Relaxed structures from a DFT study of O on C's site at the Si core of the basal 30° Shockley partial in SiC (P63mc)

They can include metastable forms and reference structures, such as a clean host or a free molecule. Learned potentials proposed many of the starting structures, and made any amorphous part.

The defect in the dipole's cell (C447OSi448), relaxed in r2SCAN:
896
Lattice="19.1785 -20.1684 -0.681 18.2296 20.1684 0.7312 0 0 12.3107" pbc="T T T"
Si 11.867 0.265 0.042
C 19.042 -2.832 0.145
C 24.433 -2.804 0.058
Si 20.804 -2.195 0.113
C 15.391 -0.33 0.077
C 17.27 -17.958 0.201
Si 20.835 -17.332 0.203
C 20.894 -5.352 0.231
Si 19.101 -4.727 0.219
Si 24.488 -4.696 0.249
Si 15.486 -2.219 0.184
C 15.551 -15.438 0.289
C 20.887 -15.441 0.255
Si 19.113 -14.809 0.265
C 19.141 -12.914 0.292
C 24.502 -12.925 0.319
Si 15.584 -12.291 0.324
Si 20.925 -12.289 0.294
C 15.592 -10.406 0.323
C 20.933 -10.397 0.303
Si 17.369 -9.773 0.3
Si 22.714 -9.76 0.327
C 17.361 -7.88 0.279
C 22.706 -7.858 0.318
Si 15.582 -7.262 0.293
Si 20.917 -7.243 0.279
C 15.56 -5.376 0.264
Si 13.78 -4.757 0.306
C 13.738 -2.863 0.27
Si 10.248 -2.318 0.335
C 13.805 -12.908 0.362
C 10.258 -10.392 0.423
C 26.289 -10.402 0.396
Si 12.037 -9.776 0.372
C 12.033 -7.894 0.352
Si 10.254 -7.286 0.414
Si 26.291 -7.221 0.424
C 10.249 -5.414 0.418
C 26.297 -5.307 0.408
Si 28.075 -9.775 0.468
C 28.076 -7.865 0.501
Si 8.48 -4.785 0.495
C 8.486 -2.906 0.536
C 31.709 -5.371 0.629
Si 29.945 -4.731 0.609
Si 8.667 0.248 0.593
C 3.222 -2.844 0.674
C 30.044 -2.837 0.713
Si 5 -2.221 0.655
Si 31.814 -2.203 0.751
C 5.074 -0.326 0.753
Si 3.326 0.314 0.784
C 31.894 -0.305 0.863
Si 30.149 0.322 0.946
Si 35.425 0.32 0.853
C 3.425 2.204 0.88
Si 7.05 2.788 0.942
C 8.847 2.115 0.991
C 30.202 2.226 1.029
Si 33.739 2.842 0.97
C 7.09 4.686 1.001
Si 5.303 5.34 0.97
Si 7.112 7.861 1.048
Si 28.481 2.963 1.136
Si 10.697 5.296 1.126
Si 32.016 5.37 1.069
C 10.691 7.21 1.131
C 28.49 4.821 1.156
Si 26.71 5.419 1.229
C 26.709 7.297 1.224
Si 12.475 7.847 1.213
Si 28.488 7.903 1.166
C 12.471 9.745 1.228
Si 24.928 10.399 1.223
C 24.931 12.281 1.221
C 25.004 2.24 1.288
Si 23.227 2.86 1.348
C 12.496 4.683 1.259
C 23.184 4.751 1.306
Si 16.076 5.348 1.324
Si 21.405 5.372 1.33
C 16.053 7.244 1.285
C 21.385 7.264 1.303
Si 17.829 7.874 1.303
Si 23.155 7.897 1.277
C 17.821 9.763 1.295
C 23.151 9.777 1.262
Si 14.257 10.382 1.271
Si 19.6 10.399 1.293
C 14.269 12.28 1.296
C 19.609 12.292 1.303
Si 12.492 12.906 1.272
Si 17.834 12.913 1.316
Si 23.161 12.909 1.27
C 23.177 14.792 1.303
Si 21.414 15.431 1.343
Si 25.094 0.327 1.396
C 14.337 2.189 1.415
C 19.702 2.217 1.409
Si 12.522 2.785 1.351
Si 17.914 2.837 1.414
C 17.864 4.726 1.35
C 17.862 14.803 1.351
Si 16.092 15.435 1.358
C 16.143 17.331 1.423
Si 17.93 17.963 1.432
C 23.354 -0.302 1.48
Si 19.802 0.322 1.511
C 18.007 19.859 1.507
Si 23.547 -2.182 1.628
C 18.054 -0.32 1.558
Si 14.448 0.298 1.591
C 19.931 -17.959 1.729
Si 18.167 -17.33 1.748
C 16.389 -2.846 1.722
C 21.754 -2.818 1.655
Si 18.144 -2.209 1.671
C 12.659 -0.352 1.688
C 18.215 -15.44 1.799
Si 16.445 -14.808 1.828
Si 21.792 -14.814 1.803
C 21.819 -12.915 1.831
Si 18.251 -12.291 1.836
C 18.26 -10.402 1.838
Si 20.039 -9.767 1.837
C 14.694 -7.883 1.841
C 20.03 -7.871 1.82
Si 18.247 -7.253 1.81
C 18.223 -5.365 1.77
C 23.595 -5.324 1.801
Si 16.439 -4.74 1.784
Si 21.791 -4.713 1.756
Si 12.824 -2.235 1.801
C 16.471 -12.915 1.855
Si 12.924 -12.278 1.911
Si 23.606 -12.292 1.855
C 12.928 -10.4 1.903
C 23.611 -10.394 1.873
Si 14.702 -9.774 1.864
Si 25.395 -9.76 1.927
C 25.391 -7.849 1.942
Si 12.913 -7.268 1.879
Si 23.602 -7.224 1.859
C 12.893 -5.381 1.861
Si 11.113 -4.759 1.94
C 11.065 -2.833 1.948
C 27.329 -2.769 1.934
Si 9.365 -9.775 1.97
C 9.363 -7.899 1.958
Si 7.591 -7.276 2.02
C 7.599 -5.401 2.044
Si 27.232 -4.622 1.962
Si 28.981 -7.235 2.061
C 29.004 -5.344 2.09
Si 5.84 -4.75 2.107
Si 7.665 -2.259 2.118
Si 32.606 -4.731 2.196
C 5.877 -2.856 2.167
Si 2.352 -2.208 2.225
Si 29.068 -2.192 2.224
C 7.826 -0.366 2.196
C 32.672 -2.834 2.281
Si 34.455 -2.204 2.299
C 2.422 -0.313 2.302
Si 0.669 0.319 2.328
Si 6.025 0.288 2.281
Si 27.639 0.528 2.34
C 34.53 -0.308 2.384
Si 32.771 0.327 2.426
C 6.125 2.176 2.449
Si 4.344 2.821 2.436
C 29.281 -0.306 2.482
C 32.847 2.216 2.506
C 4.394 4.715 2.493
Si 9.78 2.727 2.621
Si 31.092 2.854 2.572
C 9.79 4.646 2.629
C 31.124 4.744 2.614
Si 8 5.31 2.565
C 8.008 7.223 2.593
C 27.621 2.356 2.694
Si 29.369 5.415 2.688
C 29.377 7.293 2.697
Si 9.794 7.847 2.662
C 9.791 9.751 2.694
Si 25.853 2.91 2.802
C 25.828 4.787 2.782
Si 13.394 5.327 2.8
Si 24.055 5.395 2.83
C 13.376 7.228 2.766
C 18.722 7.254 2.848
C 24.044 7.281 2.812
Si 15.156 7.862 2.814
Si 20.494 7.884 2.841
Si 25.818 7.904 2.769
C 15.149 9.754 2.815
C 20.488 9.77 2.829
C 25.816 9.777 2.754
Si 11.576 10.384 2.759
Si 16.93 10.391 2.834
Si 22.264 10.403 2.807
C 11.583 12.287 2.792
C 22.271 12.291 2.811
Si 15.164 12.909 2.846
Si 20.5 12.915 2.843
C 11.605 2.135 2.893
C 22.356 2.227 2.902
Si 15.236 2.823 2.942
Si 20.576 2.847 2.932
C 15.189 4.712 2.864
C 20.527 4.736 2.88
Si 18.745 5.36 2.882
C 16.941 12.287 2.851
C 15.197 14.801 2.884
C 20.522 14.801 2.877
Si 18.756 15.435 2.9
C 26.053 -0.257 2.96
Si 22.451 0.33 3.007
C 17.033 2.206 2.961
C 18.8 17.329 2.961
C 15.398 -0.334 3.119
C 20.7 -0.311 3.062
Si 17.143 0.311 3.071
C 19.054 -2.833 3.216
C 24.47 -2.788 3.217
Si 15.485 -2.223 3.246
Si 20.825 -2.199 3.179
C 17.27 -17.958 3.28
Si 20.836 -17.332 3.279
C 20.888 -15.441 3.332
Si 19.113 -14.809 3.342
C 15.56 -5.378 3.337
C 20.9 -5.351 3.304
Si 19.106 -4.728 3.293
Si 24.496 -4.686 3.344
C 13.738 -2.868 3.325
Si 26.277 -2.13 3.254
Si 11.788 0.254 3.29
C 15.552 -15.437 3.367
C 13.806 -12.907 3.439
C 19.141 -12.914 3.37
C 24.5 -12.922 3.397
Si 15.584 -12.291 3.401
Si 20.926 -12.288 3.371
C 15.592 -10.406 3.397
C 20.933 -10.397 3.38
Si 12.037 -9.776 3.448
Si 17.369 -9.773 3.376
Si 22.715 -9.759 3.403
C 12.034 -7.894 3.429
C 17.361 -7.881 3.354
C 22.709 -7.857 3.394
Si 15.582 -7.263 3.37
Si 20.92 -7.242 3.355
Si 13.781 -4.759 3.377
C 10.257 -10.39 3.501
C 26.29 -10.402 3.475
Si 28.074 -9.769 3.544
Si 10.254 -7.288 3.482
Si 26.292 -7.206 3.492
C 10.248 -5.417 3.489
C 26.294 -5.304 3.466
C 28.073 -7.86 3.577
Si 8.477 -4.791 3.583
C 8.473 -2.917 3.646
Si 10.227 -2.317 3.595
C 31.688 -5.358 3.705
Si 29.911 -4.702 3.667
C 3.223 -2.844 3.746
Si 5.001 -2.22 3.724
C 29.978 -2.81 3.766
Si 31.768 -2.193 3.822
C 5.083 -0.325 3.797
Si 3.33 0.313 3.842
Si 8.592 0.263 3.842
Si 35.427 0.32 3.933
C 31.868 -0.296 3.956
Si 30.106 0.346 4.024
C 3.428 2.203 3.955
Si 7.036 2.804 4.027
Si 33.739 2.844 4.049
Si 5.299 5.345 4.048
C 8.811 2.139 4.088
C 30.205 2.236 4.116
C 7.082 4.697 4.081
Si 32.017 5.37 4.147
Si 7.112 7.862 4.127
C 10.215 -0.507 4.157
Si 28.472 2.924 4.219
C 28.485 4.8 4.236
Si 10.699 5.297 4.201
C 10.691 7.211 4.209
Si 28.487 7.906 4.244
C 12.502 4.687 4.33
Si 26.712 5.416 4.304
C 26.71 7.296 4.299
Si 12.475 7.849 4.291
C 12.469 9.749 4.307
C 23.151 9.777 4.339
Si 14.253 10.386 4.349
Si 24.928 10.401 4.3
C 24.931 12.282 4.297
Si 12.482 12.917 4.346
Si 23.161 12.91 4.345
C 24.995 2.263 4.364
Si 12.535 2.795 4.422
Si 23.221 2.866 4.421
C 17.862 4.725 4.428
C 23.18 4.755 4.383
Si 16.074 5.347 4.402
Si 21.403 5.374 4.407
C 16.052 7.243 4.363
C 21.384 7.266 4.381
Si 17.828 7.875 4.381
Si 23.154 7.898 4.353
C 17.821 9.764 4.373
Si 19.599 10.398 4.37
C 14.262 12.286 4.374
C 19.609 12.292 4.381
Si 17.834 12.913 4.395
C 17.862 14.803 4.431
C 23.177 14.793 4.376
Si 16.093 15.435 4.439
Si 21.414 15.432 4.419
C 23.358 -0.287 4.549
Si 25.111 0.368 4.461
C 14.354 2.191 4.487
C 19.698 2.216 4.484
Si 17.911 2.835 4.49
C 16.147 17.331 4.508
Si 17.932 17.963 4.514
C 18.033 -0.32 4.632
Si 19.788 0.321 4.583
C 18.007 19.859 4.588
C 21.733 -2.817 4.738
Si 18.134 -2.209 4.739
Si 23.511 -2.172 4.712
C 12.844 -0.367 4.744
Si 14.532 0.297 4.652
C 19.934 -17.959 4.807
Si 18.168 -17.33 4.827
C 18.22 -5.365 4.843
Si 21.787 -4.713 4.835
C 16.375 -2.843 4.795
C 18.215 -15.44 4.877
Si 16.445 -14.807 4.906
Si 21.789 -14.809 4.881
C 16.47 -12.914 4.933
C 21.818 -12.912 4.909
Si 18.251 -12.29 4.913
Si 23.607 -12.29 4.933
C 18.26 -10.402 4.916
Si 14.707 -9.779 4.941
Si 20.039 -9.767 4.914
C 14.705 -7.896 4.919
C 20.03 -7.872 4.895
Si 18.245 -7.253 4.886
Si 23.601 -7.224 4.938
C 12.926 -5.42 4.938
C 23.587 -5.33 4.883
Si 16.434 -4.738 4.859
Si 12.87 -2.262 4.874
Si 12.924 -12.277 4.988
C 12.929 -10.399 4.981
C 23.612 -10.392 4.951
Si 9.367 -9.771 5.048
Si 25.396 -9.754 5.005
C 9.366 -7.891 5.037
C 25.392 -7.842 5.019
Si 12.93 -7.288 4.956
Si 11.153 -4.838 5.014
Si 27.192 -4.645 5.017
C 11.165 -3.009 5.017
C 27.199 -2.724 4.957
Si 7.59 -7.278 5.099
Si 28.969 -7.223 5.134
C 7.592 -5.405 5.125
C 28.978 -5.322 5.164
Si 5.831 -4.755 5.186
C 5.845 -2.869 5.247
Si 7.602 -2.251 5.2
Si 32.591 -4.725 5.267
Si 2.359 -2.208 5.304
Si 29.022 -2.153 5.27
C 7.614 -0.357 5.297
C 32.647 -2.83 5.351
Si 34.44 -2.203 5.373
C 2.441 -0.312 5.378
Si 0.678 0.318 5.405
Si 5.929 0.304 5.373
C 29.165 -0.264 5.535
C 34.53 -0.307 5.46
Si 32.774 0.328 5.493
C 6.101 2.19 5.53
Si 4.334 2.833 5.516
C 32.847 2.218 5.585
Si 31.093 2.859 5.647
C 4.388 4.723 5.572
Si 8.002 5.312 5.642
Si 9.798 2.741 5.688
C 9.796 4.654 5.706
C 31.125 4.748 5.692
C 8.008 7.225 5.671
Si 9.794 7.849 5.74
C 27.586 2.377 5.768
Si 29.37 5.419 5.756
C 13.375 7.227 5.845
C 29.377 7.295 5.771
Si 25.818 7.906 5.844
C 9.789 9.755 5.772
C 25.817 9.781 5.83
Si 11.572 10.391 5.836
C 10.243 -0.516 5.897
Si 25.83 2.94 5.872
C 15.187 4.712 5.944
C 25.82 4.807 5.859
Si 13.392 5.324 5.881
Si 24.048 5.405 5.906
C 18.721 7.256 5.925
C 24.041 7.288 5.889
Si 15.154 7.863 5.892
Si 20.493 7.886 5.918
C 15.147 9.756 5.892
C 20.488 9.772 5.906
Si 16.928 10.393 5.911
Si 22.264 10.404 5.884
C 11.574 12.298 5.869
C 16.937 12.289 5.928
C 22.272 12.293 5.889
Si 15.159 12.913 5.922
Si 20.5 12.916 5.92
C 25.934 -0.267 6.022
C 11.636 2.154 5.953
C 17.031 2.206 6.043
C 22.348 2.236 5.977
Si 15.232 2.822 6.022
Si 20.57 2.85 6.007
C 20.523 4.739 5.957
Si 18.743 5.362 5.958
C 15.187 14.805 5.961
C 20.524 14.803 5.955
Si 18.757 15.436 5.978
C 18.805 17.331 6.04
C 20.687 -0.309 6.13
Si 22.435 0.341 6.069
Si 27.584 0.557 6.13
Si 20.788 -2.198 6.245
C 15.39 -0.331 6.23
Si 11.867 0.264 6.197
Si 17.139 0.311 6.167
C 19.03 -2.834 6.285
C 24.413 -2.792 6.305
Si 15.485 -2.22 6.335
C 17.269 -17.958 6.358
Si 20.835 -17.331 6.359
C 15.551 -15.437 6.446
C 20.887 -15.44 6.41
Si 19.113 -14.809 6.42
C 19.141 -12.913 6.448
Si 20.926 -12.288 6.449
C 17.361 -7.88 6.433
Si 15.582 -7.262 6.447
Si 20.918 -7.244 6.431
C 15.56 -5.377 6.417
C 20.893 -5.354 6.379
Si 19.1 -4.729 6.368
Si 24.471 -4.687 6.427
C 13.737 -2.863 6.423
Si 26.187 -2.116 6.376
C 13.804 -12.907 6.518
C 24.502 -12.923 6.475
Si 15.584 -12.29 6.48
C 15.592 -10.406 6.478
C 20.933 -10.397 6.458
Si 12.037 -9.776 6.528
Si 17.369 -9.773 6.455
Si 22.715 -9.759 6.481
C 12.034 -7.894 6.507
C 22.707 -7.859 6.472
Si 13.78 -4.757 6.46
Si 10.249 -2.318 6.49
C 10.258 -10.391 6.578
C 26.289 -10.396 6.554
Si 28.073 -9.764 6.62
Si 10.254 -7.286 6.569
Si 26.289 -7.195 6.571
C 10.25 -5.414 6.573
C 26.283 -5.282 6.555
C 28.069 -7.851 6.655
Si 8.48 -4.785 6.65
Si 29.892 -4.694 6.734
C 8.486 -2.906 6.691
Si 8.667 0.248 6.748
C 31.674 -5.35 6.78
C 3.224 -2.844 6.83
C 29.92 -2.798 6.828
Si 5.001 -2.221 6.811
Si 31.744 -2.193 6.886
C 5.074 -0.326 6.909
Si 3.326 0.314 6.94
C 31.873 -0.299 7.017
Si 35.423 0.32 7.009
C 3.426 2.204 7.036
Si 30.13 0.34 7.086
C 8.847 2.115 7.146
Si 7.05 2.789 7.098
Si 33.738 2.843 7.127
Si 5.303 5.341 7.125
C 30.195 2.239 7.188
C 7.09 4.687 7.157
Si 32.015 5.37 7.227
Si 7.112 7.865 7.205
Si 28.473 2.973 7.289
C 28.488 4.829 7.31
Si 10.697 5.297 7.282
C 10.691 7.212 7.287
Si 28.488 7.905 7.321
C 24.976 2.289 7.433
C 12.496 4.683 7.414
Si 26.708 5.427 7.38
C 16.053 7.245 7.44
C 26.708 7.302 7.377
Si 12.474 7.852 7.368
Si 23.152 7.9 7.431
C 12.467 9.753 7.383
C 23.15 9.779 7.417
Si 14.251 10.389 7.426
Si 19.599 10.4 7.448
Si 24.928 10.4 7.379
C 24.931 12.281 7.376
Si 12.475 12.923 7.422
Si 23.162 12.909 7.425
Si 25.023 0.401 7.528
Si 12.522 2.785 7.506
Si 23.206 2.883 7.497
C 17.862 4.727 7.505
C 23.173 4.766 7.46
Si 16.075 5.349 7.479
Si 21.397 5.38 7.485
C 21.381 7.27 7.458
Si 17.828 7.876 7.458
C 17.821 9.765 7.45
C 14.256 12.29 7.451
C 19.608 12.293 7.458
Si 17.833 12.915 7.471
C 17.859 14.804 7.507
C 23.177 14.792 7.459
Si 16.088 15.437 7.513
Si 21.415 15.431 7.499
C 23.303 -0.284 7.629
C 14.338 2.189 7.57
C 19.699 2.219 7.562
Si 17.912 2.838 7.568
C 16.138 17.332 7.582
Si 17.928 17.964 7.589
C 18.048 -0.321 7.71
Si 14.449 0.298 7.746
Si 19.793 0.323 7.661
C 18.005 19.859 7.664
C 21.669 -2.821 7.8
Si 18.135 -2.21 7.818
Si 23.42 -2.175 7.764
C 12.66 -0.352 7.843
C 19.932 -17.958 7.884
Si 18.167 -17.329 7.904
C 18.221 -5.365 7.922
Si 16.437 -4.74 7.937
Si 21.769 -4.714 7.911
C 16.383 -2.847 7.873
C 18.215 -15.44 7.954
Si 16.445 -14.807 7.983
Si 21.793 -14.813 7.958
C 16.471 -12.915 8.011
C 21.82 -12.913 7.987
Si 18.251 -12.29 7.991
Si 23.608 -12.289 8.01
C 18.26 -10.402 7.993
C 23.613 -10.389 8.029
Si 14.703 -9.773 8.019
Si 20.038 -9.767 7.992
C 14.695 -7.882 7.997
C 20.029 -7.872 7.973
Si 12.914 -7.267 8.034
Si 18.246 -7.253 7.964
Si 23.594 -7.225 8.017
C 12.894 -5.38 8.017
C 23.577 -5.336 7.963
Si 12.826 -2.235 7.956
Si 12.923 -12.277 8.067
C 12.928 -10.4 8.059
Si 9.366 -9.775 8.126
Si 25.398 -9.749 8.085
C 9.364 -7.899 8.114
C 25.394 -7.825 8.103
Si 11.114 -4.759 8.095
Si 27.184 -4.617 8.111
C 11.066 -2.833 8.103
C 27.156 -2.686 8.081
Si 7.591 -7.276 8.175
Si 28.966 -7.219 8.211
C 7.6 -5.4 8.2
C 28.971 -5.309 8.243
Si 5.841 -4.75 8.263
Si 32.588 -4.726 8.34
C 5.878 -2.856 8.323
Si 7.666 -2.259 8.274
C 32.629 -2.829 8.42
Si 2.352 -2.208 8.38
Si 29.01 -2.15 8.37
Si 34.434 -2.202 8.446
C 7.826 -0.366 8.352
Si 6.026 0.288 8.437
C 2.422 -0.313 8.457
C 34.521 -0.307 8.538
Si 0.669 0.32 8.482
Si 27.604 0.558 8.483
C 29.247 -0.289 8.637
Si 32.761 0.326 8.576
C 6.125 2.176 8.605
Si 4.344 2.822 8.591
C 4.395 4.715 8.648
C 32.842 2.215 8.662
Si 31.086 2.852 8.729
Si 8 5.311 8.72
C 8.008 7.225 8.748
C 27.605 2.376 8.848
Si 9.78 2.728 8.776
C 9.79 4.646 8.784
C 31.121 4.743 8.772
Si 29.367 5.417 8.843
Si 9.793 7.851 8.816
C 9.789 9.758 8.848
Si 25.838 2.937 8.95
C 25.823 4.805 8.935
C 13.376 7.229 8.92
C 29.376 7.295 8.853
Si 25.817 7.906 8.924
C 25.816 9.779 8.909
Si 11.572 10.392 8.913
C 11.571 12.302 8.947
C 11.605 2.135 9.049
C 15.189 4.713 9.019
C 20.521 4.741 9.036
Si 13.394 5.328 8.955
Si 18.741 5.363 9.037
Si 24.049 5.406 8.984
C 18.72 7.257 9.003
C 24.041 7.289 8.967
Si 15.155 7.864 8.968
Si 20.492 7.888 8.996
C 15.147 9.757 8.968
C 20.487 9.773 8.984
Si 16.929 10.393 8.988
Si 22.264 10.404 8.962
C 16.937 12.29 9.005
C 22.271 12.292 8.966
Si 15.159 12.914 8.998
Si 20.499 12.915 8.998
C 15.184 14.806 9.036
C 20.522 14.802 9.032
C 25.961 -0.156 9.055
C 17.034 2.206 9.118
C 22.346 2.242 9.059
Si 15.236 2.823 9.098
Si 20.567 2.853 9.088
Si 18.755 15.436 9.054
C 18.801 17.329 9.115
C 20.68 -0.307 9.219
Si 17.144 0.311 9.228
Si 22.422 0.347 9.16
C 24.28 -2.788 9.304
Si 20.779 -2.196 9.33
C 15.399 -0.335 9.276
C 17.269 -17.958 9.434
Si 20.837 -17.332 9.434
Si 19.096 -4.728 9.45
C 19.025 -2.834 9.373
Si 15.486 -2.223 9.403
Si 25.979 -1.996 9.41
Si 11.789 0.254 9.445
C 15.551 -15.437 9.522
C 20.888 -15.441 9.487
Si 19.113 -14.809 9.497
C 19.141 -12.914 9.525
Si 20.925 -12.289 9.527
C 20.932 -10.397 9.535
Si 17.369 -9.773 9.532
C 17.362 -7.88 9.51
C 22.703 -7.862 9.55
Si 15.582 -7.262 9.526
Si 20.915 -7.244 9.511
C 15.561 -5.377 9.493
C 20.889 -5.353 9.461
Si 13.781 -4.759 9.533
Si 24.45 -4.666 9.499
C 13.739 -2.868 9.481
C 13.805 -12.908 9.595
C 24.5 -12.92 9.552
Si 15.584 -12.29 9.556
C 15.592 -10.406 9.553
C 26.29 -10.399 9.63
Si 12.037 -9.776 9.604
Si 22.713 -9.761 9.559
C 12.034 -7.894 9.585
Si 10.254 -7.287 9.637
C 10.248 -5.417 9.644
C 10.257 -10.39 9.656
Si 28.072 -9.767 9.698
C 28.071 -7.85 9.734
Si 26.291 -7.191 9.661
C 26.301 -5.226 9.667
Si 8.477 -4.791 9.739
Si 29.908 -4.717 9.812
C 8.474 -2.917 9.802
Si 10.228 -2.317 9.75
C 31.685 -5.356 9.858
C 3.224 -2.844 9.901
C 29.919 -2.817 9.922
Si 5.002 -2.22 9.879
Si 31.758 -2.192 9.969
C 5.084 -0.325 9.952
Si 3.33 0.313 9.997
Si 8.592 0.263 9.997
C 31.857 -0.3 10.109
Si 35.425 0.32 10.085
C 3.428 2.203 10.11
Si 30.092 0.334 10.178
C 8.812 2.139 10.243
Si 7.036 2.804 10.183
Si 33.738 2.843 10.203
C 7.082 4.697 10.236
Si 5.3 5.346 10.204
C 10.216 -0.507 10.312
C 30.195 2.224 10.274
Si 32.016 5.37 10.303
Si 7.112 7.863 10.281
Si 28.468 2.925 10.373
C 28.484 4.801 10.391
Si 10.699 5.297 10.355
C 10.691 7.212 10.362
Si 12.475 7.849 10.444
Si 28.487 7.906 10.4
C 24.98 2.308 10.517
C 12.502 4.687 10.485
C 23.174 4.768 10.539
Si 26.71 5.417 10.461
C 16.052 7.244 10.518
C 21.381 7.27 10.536
C 26.709 7.296 10.456
Si 17.828 7.875 10.536
Si 23.153 7.899 10.51
C 12.47 9.749 10.458
C 17.821 9.764 10.528
C 23.151 9.778 10.495
Si 14.254 10.386 10.502
Si 19.599 10.399 10.526
Si 24.928 10.401 10.456
C 14.261 12.287 10.528
C 19.608 12.292 10.536
C 24.931 12.282 10.453
Si 12.482 12.916 10.5
Si 17.833 12.914 10.549
Si 23.162 12.91 10.501
C 23.177 14.793 10.531
Si 25.076 0.441 10.587
C 14.355 2.191 10.642
C 19.699 2.218 10.644
Si 12.535 2.795 10.577
Si 17.911 2.836 10.648
Si 23.208 2.886 10.578
C 17.861 4.726 10.584
Si 16.074 5.347 10.557
Si 21.398 5.381 10.563
C 17.86 14.803 10.584
Si 16.09 15.436 10.589
Si 21.414 15.432 10.574
C 23.342 -0.275 10.697
Si 19.788 0.323 10.747
C 16.141 17.331 10.652
Si 17.929 17.963 10.664
C 18.006 19.859 10.741
Si 23.422 -2.171 10.836
C 18.034 -0.319 10.794
Si 14.534 0.297 10.808
C 21.678 -2.819 10.892
Si 18.133 -2.208 10.905
C 12.845 -0.367 10.9
C 19.934 -17.96 10.961
Si 18.168 -17.331 10.981
C 18.215 -15.441 11.032
Si 21.789 -14.81 11.036
Si 18.244 -7.252 11.043
C 18.219 -5.363 11.003
C 23.575 -5.336 11.036
Si 16.433 -4.738 11.018
Si 21.771 -4.716 10.992
C 16.375 -2.843 10.956
Si 12.871 -2.262 11.031
Si 16.445 -14.808 11.061
C 16.47 -12.914 11.088
C 21.818 -12.912 11.065
Si 12.924 -12.277 11.143
Si 18.251 -12.29 11.069
Si 23.606 -12.291 11.089
C 12.929 -10.399 11.136
C 18.259 -10.402 11.071
C 23.611 -10.393 11.107
Si 14.707 -9.779 11.097
Si 20.038 -9.767 11.07
C 14.705 -7.895 11.075
C 20.028 -7.871 11.053
Si 12.93 -7.287 11.112
Si 23.594 -7.229 11.091
C 12.927 -5.42 11.094
Si 9.367 -9.771 11.204
Si 25.395 -9.756 11.159
C 9.366 -7.891 11.192
C 25.39 -7.84 11.175
Si 11.154 -4.838 11.17
C 11.166 -3.009 11.172
Si 7.59 -7.278 11.254
Si 28.992 -7.26 11.295
C 7.591 -5.405 11.28
C 29.03 -5.364 11.33
Si 5.831 -4.755 11.341
Si 27.275 -4.772 11.253
Si 32.601 -4.731 11.42
C 5.845 -2.869 11.402
Si 7.602 -2.251 11.355
O 27.604 -3.032 11.536
C 32.655 -2.835 11.493
Si 2.358 -2.208 11.457
Si 29.188 -2.209 11.537
Si 34.448 -2.204 11.519
C 7.614 -0.357 11.452
C 2.44 -0.312 11.533
Si 5.929 0.304 11.528
C 34.531 -0.309 11.611
Si 0.677 0.318 11.559
Si 32.777 0.326 11.646
C 29.164 -0.322 11.7
C 6.101 2.19 11.685
C 32.847 2.216 11.737
Si 4.333 2.833 11.671
C 4.388 4.723 11.726
Si 9.799 2.74 11.843
Si 31.093 2.854 11.801
C 31.124 4.744 11.847
Si 8.002 5.311 11.797
C 8.009 7.224 11.825
Si 26.088 -2.056 11.852
C 27.597 2.363 11.921
C 9.796 4.653 11.861
Si 29.37 5.416 11.912
C 29.377 7.293 11.927
Si 9.794 7.848 11.894
C 9.791 9.754 11.925
Si 25.838 2.93 12.036
C 25.824 4.799 12.02
Si 13.392 5.324 12.036
C 13.375 7.226 11.999
C 24.043 7.286 12.046
Si 15.155 7.862 12.046
Si 25.819 7.905 12.002
C 15.148 9.754 12.046
C 25.817 9.78 11.987
Si 11.58 10.38 11.992
Si 22.264 10.404 12.04
C 11.59 12.283 12.026
C 22.272 12.292 12.044
C 10.243 -0.516 12.052
C 25.947 -0.23 12.108
C 11.636 2.154 12.108
C 22.356 2.235 12.139
C 15.188 4.712 12.1
C 20.526 4.738 12.114
Si 18.744 5.361 12.115
Si 24.051 5.402 12.064
C 18.721 7.255 12.08
Si 20.494 7.886 12.075
C 20.488 9.771 12.062
Si 16.93 10.391 12.066
C 16.94 12.288 12.083
Si 15.163 12.909 12.077
Si 20.5 12.915 12.075
C 15.193 14.801 12.113
C 20.523 14.802 12.109
Si 18.757 15.436 12.132
Si 22.452 0.34 12.236
C 17.031 2.206 12.2
Si 15.233 2.822 12.178
Si 20.574 2.849 12.167
C 18.804 17.331 12.192
C 20.701 -0.307 12.296
Si 17.14 0.312 12.327
Si 27.597 0.545 12.293
